Relaxed structures: P-3m1 Sc2C(0001) on Fm-3m Al(111)

3 cells of Sc2C(0001) on 4 of Al(111), with [01-10] along [10-1]; the film is strained by −2.2% and −2.2% in the plane and +0.5% along its normal. The learned potential PET-MAD placed the film on the substrate, for up to three pairs of terminations. DFT then relaxed up to 6 Å on each side of the interface, with the rest of the substrate held and the rest of the film rigid, and the same atoms of each slab alone.

The interface (24 Al, 9 C and 18 Sc atoms), relaxed in r2SCAN+rVV10:
51
Lattice="5.6254 0 0 -2.8127 4.8717 0 0 0 40.96" pbc="T T F"
Al 1.405 0.803 6.655
Al 4.217 0.803 6.655
Al -0.002 3.239 6.655
Al 2.811 3.239 6.655
Al 0.002 1.62 8.974
Al 2.814 1.62 8.974
Al -1.405 4.056 8.974
Al 1.408 4.056 8.974
Al 0 0 11.27
Al 2.813 0 11.27
Al -1.406 2.436 11.27
Al 1.406 2.436 11.27
Al 1.406 0.812 13.567
Al 4.219 0.812 13.567
Al 0 3.248 13.567
Al 2.813 3.248 13.567
Al -0.015 1.622 15.881
Al 2.802 1.647 15.885
Al -1.399 4.062 15.883
Al 1.396 4.068 15.869
Al 2.865 4.753 18.145
Al 2.882 0.13 18.152
Al 1.256 2.463 18.153
Al 4.209 2.447 18.295
Sc 5.129 0.857 20.782
Sc 2.381 2.441 20.784
Sc -0.498 4.029 20.782
C 3.27 0.808 22.024
C 0.475 2.442 22.024
C 3.269 4.076 22.024
Sc 1.399 0.817 23.255
Sc 4.212 2.44 23.258
Sc 1.399 4.064 23.253
Sc 5.079 0.75 26.442
Sc 2.266 2.374 26.442
Sc -0.547 3.998 26.442
C 3.203 0.75 27.693
C 0.39 2.374 27.693
C 3.203 3.998 27.693
Sc 1.327 0.752 28.941
Sc 4.14 2.376 28.941
Sc 1.327 4 28.941
Sc 5.094 0.719 31.974
Sc 2.282 2.343 31.974
Sc -0.531 3.967 31.974
C 3.217 0.718 33.253
C 0.404 2.342 33.253
C 3.217 3.966 33.253
Sc 1.343 0.721 34.453
Sc 4.155 2.345 34.453
Sc 1.343 3.969 34.453

The strained slab of P-3m1 Sc2C(0001) alone (9 C and 18 Sc atoms), relaxed in r2SCAN+rVV10:
27
Lattice="5.6254 0 0 -2.8127 4.8717 0 0 0 26.88" pbc="T T F"
Sc 1.424 0.874 6.697
Sc -1.389 2.498 6.697
Sc 1.423 4.122 6.697
C -0.453 0.872 7.835
C 2.36 2.496 7.835
C -0.453 4.12 7.835
Sc 3.293 0.865 9.162
Sc 0.48 2.489 9.162
Sc -2.333 4.113 9.162
Sc 5.125 0.804 12.164
Sc 2.312 2.428 12.164
Sc -0.501 4.052 12.164
C 3.248 0.803 13.415
C 0.436 2.427 13.415
C 3.248 4.051 13.415
Sc 1.373 0.806 14.663
Sc 4.185 2.43 14.663
Sc 1.373 4.054 14.663
Sc 5.14 0.773 17.696
Sc 2.327 2.397 17.696
Sc -0.485 4.021 17.696
C 3.263 0.772 18.975
C 0.45 2.396 18.975
C 3.263 4.019 18.975
Sc 1.389 0.774 20.175
Sc 4.201 2.398 20.175
Sc 1.388 4.022 20.175
